Relaxed surfaces of LaBO3 (Pnma)

Miller indices refer to the conventional cell with roughly a = 5.9 Å, b = 5.1 Å, c = 8.3 Å. A slab's termination, or an adsorbate's site, needn't be the most stable one. Unless it was free, the lattice is the bulk crystal's, which may come from another functional.

A (101) slab (12 B, 12 La and 36 O atoms), relaxed in r2SCAN:
60
Lattice="5.1158 0 0 0 10.1351 0 0 0 29.1328" pbc="T T F"
O 0.059 1.829 7.946
O 2.499 1.829 7.946
B 1.279 1.324 8.291
La 3.837 9.857 8.391
O 2.663 7.702 8.688
O 5.01 7.702 8.688
B 3.837 7.043 8.919
O 1.279 0.145 9.041
La 3.837 3.474 9.077
O 3.837 5.811 9.546
O 1.279 4.199 9.635
La 1.279 6.571 10.36
B 1.279 3.176 10.542
O 3.837 10.033 10.701
O 0.096 2.603 10.953
O 2.462 2.603 10.953
B 3.837 8.807 11.344
La 1.279 0.298 11.492
O 2.649 8.247 11.721
O 5.025 8.247 11.721
O 0.086 5.29 12.528
O 2.472 5.29 12.528
La 3.837 3.13 12.988
B 1.279 4.764 12.95
O 2.651 0.822 13.486
O 5.023 0.822 13.486
O 1.279 3.618 13.722
La 3.837 7.019 13.686
B 3.837 0.231 13.858
O 1.279 7.65 14.455
O 3.837 9.273 14.678
B 1.279 6.558 15.275
O 3.837 3.17 15.41
La 1.279 9.905 15.447
O 0.093 5.967 15.646
O 2.465 5.967 15.646
La 1.279 3.659 16.145
B 3.837 2.024 16.182
O 2.644 1.498 16.604
O 5.029 1.498 16.604
O 0.091 8.677 17.412
O 2.467 8.677 17.412
La 3.837 6.49 17.641
B 1.279 8.116 17.789
O 2.654 4.185 18.18
O 5.02 4.185 18.18
O 1.279 6.891 18.432
B 3.837 3.612 18.591
La 3.837 0.217 18.773
O 3.837 2.589 19.498
O 1.279 0.977 19.586
La 1.279 3.315 20.056
O 3.837 6.644 20.092
B 1.279 9.88 20.214
O 0.106 9.222 20.445
O 2.452 9.222 20.445
La 1.279 7.066 20.742
B 3.837 5.464 20.842
O 2.617 4.959 21.187
O 5.057 4.959 21.187

A (210) slab (20 B, 20 La and 60 O atoms), relaxed in r2SCAN:
100
Lattice="8.2656 0 0 0 11.7934 0 0 0 27.3839" pbc="T T F"
O 2.719 0.462 7.941
O 1.414 6.359 7.941
O 5.443 3.281 8.22
O 6.956 9.177 8.22
La 3.436 4.869 8.277
La 0.697 10.766 8.277
B 1.964 1.521 8.39
B 2.168 7.417 8.39
O 0.634 1.363 8.646
O 3.499 7.26 8.646
O 2.593 2.691 8.791
B 6.232 4.263 8.766
O 7.584 4.349 8.827
O 1.539 8.588 8.791
O 4.814 10.246 8.827
B 6.166 10.16 8.766
La 4.805 1.101 9.209
La 7.594 6.997 9.209
O 5.545 5.377 9.305
O 6.854 11.274 9.305
La 0.618 3.222 10.451
O 2.643 4.919 10.469
La 3.515 9.119 10.451
O 1.49 10.815 10.469
O 6.751 1.771 10.793
O 5.647 7.668 10.793
B 2.166 0.115 10.98
O 3.531 0.137 10.996
O 0.602 6.033 10.996
B 1.967 6.012 10.98
O 4.7 2.872 11.255
O 7.698 8.769 11.255
B 6.064 2.814 11.361
B 6.335 8.711 11.361
O 1.445 1.115 11.575
O 2.687 7.012 11.575
La 4.857 5.555 11.794
La 7.542 11.451 11.794
O 6.764 3.851 11.926
O 5.634 9.748 11.926
O 1.432 3.502 12.905
O 2.701 9.398 12.905
La 3.424 1.847 13.097
La 0.709 7.743 13.097
O 5.577 0.327 13.315
O 6.822 6.223 13.315
B 2.127 4.545 13.458
O 3.498 4.513 13.535
O 0.634 10.409 13.535
B 2.006 10.441 13.458
O 7.631 1.384 13.849
O 4.767 7.281 13.849
B 6.26 1.352 13.926
B 6.139 7.249 13.926
O 1.444 5.57 14.069
O 2.689 11.467 14.069
La 7.557 4.05 14.287
La 4.842 9.947 14.287
O 5.565 2.395 14.479
O 6.834 8.292 14.479
O 2.632 2.045 15.458
O 1.501 7.942 15.458
La 0.724 0.342 15.59
La 3.409 6.239 15.59
O 5.578 4.781 15.809
O 6.82 10.678 15.809
B 1.931 3.083 16.023
B 2.202 8.98 16.023
O 0.567 3.025 16.128
O 3.565 8.922 16.128
B 6.299 5.781 16.404
O 7.664 5.76 16.388
O 4.734 11.657 16.388
B 6.099 11.678 16.404
O 2.618 4.126 16.591
O 1.514 10.022 16.591
O 6.775 0.978 16.915
La 4.751 2.674 16.933
O 5.623 6.875 16.915
La 7.648 8.571 16.933
O 1.412 0.52 18.079
O 2.721 6.416 18.079
La 0.672 4.796 18.175
La 3.461 10.693 18.175
O 3.451 1.547 18.556
B 2.1 1.634 18.618
O 6.726 3.206 18.593
O 0.682 7.444 18.556
B 2.033 7.53 18.618
O 5.672 9.102 18.593
O 4.767 4.533 18.738
O 7.632 10.43 18.738
B 6.097 4.376 18.994
B 6.301 10.273 18.994
La 7.569 1.028 19.107
La 4.83 6.924 19.107
O 1.31 2.616 19.164
O 2.823 8.513 19.164
O 6.852 5.434 19.443
O 5.546 11.331 19.443

A (211) slab (20 B, 20 La and 60 O atoms), relaxed in r2SCAN:
100
Lattice="9.7207 0 0 4.3361 10.4924 0 0 0 27.6959" pbc="T T F"
O 6.052 1.342 8.123
O 4.756 5.933 8.065
O 8.522 1.416 8.202
B 7.259 1.833 8.501
B 4.688 7.19 8.596
O 2.522 0.229 8.818
La 4.962 3.836 8.767
La 9.453 3.707 8.869
O 3.492 7.834 8.904
O 5.801 7.929 8.971
O 10.565 5.855 9.118
O 8.202 5.779 9.199
O 7.193 3.027 9.3
B 9.357 6.502 9.295
La 4.446 10.051 9.346
B 2.531 1.473 9.363
La 9.234 10.243 9.503
O 1.368 2.163 9.619
O 3.716 2.032 9.811
O 9.34 7.802 9.779
O 11.712 9.706 10.203
O 3.411 4.881 10.537
La 11.811 7.271 10.748
O 5.762 4.913 10.752
La 6.966 7.26 10.902
B 7.372 0.31 11.025
B 4.533 5.48 11.044
O 9.527 3.788 11.222
O 6.153 0.865 11.38
O 8.532 0.931 11.391
O 5.523 9.56 11.448
O 7.913 9.63 11.476
O 4.482 6.666 11.697
B 6.69 10.187 11.782
La 2.25 3.2 11.872
La 7.106 3.196 11.882
B 9.538 5.017 11.877
O 8.34 5.564 12.239
O 10.723 5.565 12.26
O 2.319 0.838 12.542
O 4.688 2.756 12.708
O 10.374 8.564 12.916
O 12.759 8.57 13.019
B 11.548 9.092 13.397
La 9.644 0.321 13.517
La 4.784 0.363 13.473
B 4.655 3.904 13.459
O 6.874 7.479 13.52
O 3.45 4.473 13.777
O 5.827 4.543 13.774
O 8.23 2.671 13.922
O 10.607 2.741 13.919
B 9.402 3.31 14.237
La 4.413 6.893 14.179
La 9.273 6.851 14.223
O 11.519 10.227 14.176
B 6.845 8.614 14.299
O 5.634 9.137 14.677
O 8.019 9.142 14.78
O 9.369 4.457 14.988
O 11.737 6.375 15.154
O 3.333 1.649 15.436
O 5.717 1.649 15.457
B 4.519 2.197 15.819
La 2.086 4.014 15.824
La 6.951 4.017 15.814
B 11.703 7.519 15.913
O 9.575 0.548 15.998
O 10.48 8.076 16.22
O 12.87 8.146 16.248
O 5.524 6.282 16.304
O 7.904 6.349 16.316
O 4.53 3.426 16.474
B 9.523 1.734 16.651
B 6.685 6.904 16.671
La 11.427 10.446 16.794
O 8.295 2.301 16.944
La 6.582 10.435 16.948
O 10.646 2.333 17.159
O 6.681 8 17.493
O 10.341 5.182 17.885
O 9.053 9.904 17.917
O 2.968 5.051 18.077
La 9.159 7.463 18.193
B 11.526 5.741 18.333
B 4.699 0.712 18.401
O 6.864 4.187 18.396
La 4.226 7.655 18.35
O 5.855 1.434 18.496
O 3.492 1.358 18.578
O 12.592 9.778 18.725
La 4.604 3.507 18.827
O 5.18 9.872 18.792
La 9.095 3.378 18.928
O 11.535 6.985 18.878
B 9.369 0.024 19.1
B 6.797 5.381 19.195
O 5.535 5.798 19.494
O 9.301 1.281 19.631
O 8.005 5.872 19.573

A (011) slab (12 B, 12 La and 36 O atoms), relaxed in r2SCAN:
60
Lattice="5.8651 0 0 0 9.7207 0 0 0 27.2504" pbc="T T F"
O 5.124 0.298 7.89
O 3.674 5.158 7.89
La 4.372 2.693 8.081
La 4.426 7.553 8.081
O 0.468 3.854 8.6
O 2.465 8.714 8.6
O 2.448 1.449 8.656
O 0.485 6.31 8.656
B 2.453 0.205 9.236
B 5.325 0.287 9.236
B 0.479 5.065 9.236
B 3.473 5.147 9.236
O 3.43 3.956 9.937
O 5.368 8.816 9.937
O 5.298 1.455 9.98
O 3.499 6.316 9.98
O 2.401 0.172 10.632
O 0.531 5.033 10.632
La 1.484 2.609 10.726
La 1.448 7.469 10.726
La 4.341 0.085 12.174
La 4.456 4.945 12.174
O 3.461 2.565 12.284
O 5.337 7.426 12.284
O 0.54 1.202 12.852
O 2.393 6.062 12.852
O 0.501 3.575 12.973
O 2.432 8.435 12.973
B 0.48 2.349 13.594
B 2.452 7.209 13.594
B 3.413 2.511 13.657
B 5.385 7.372 13.657
O 3.433 1.286 14.278
O 5.365 6.146 14.278
O 3.472 3.659 14.399
O 5.325 8.519 14.399
O 0.528 2.295 14.967
O 2.405 7.155 14.967
La 1.409 4.776 15.076
La 1.524 9.636 15.076
La 4.417 2.252 16.524
La 4.381 7.112 16.524
O 5.334 4.688 16.618
O 3.464 9.548 16.618
O 0.497 0.905 17.313
O 2.366 3.405 17.27
O 2.435 5.765 17.313
O 0.567 8.265 17.27
B 2.392 4.573 18.014
B 5.386 4.656 18.015
B 0.54 9.434 18.014
B 3.412 9.516 18.015
O 5.38 3.411 18.594
O 3.418 8.271 18.594
O 3.4 1.007 18.65
O 5.398 5.867 18.65
La 1.439 2.168 19.17
La 1.493 7.028 19.17
O 2.192 4.563 19.36
O 0.741 9.423 19.36
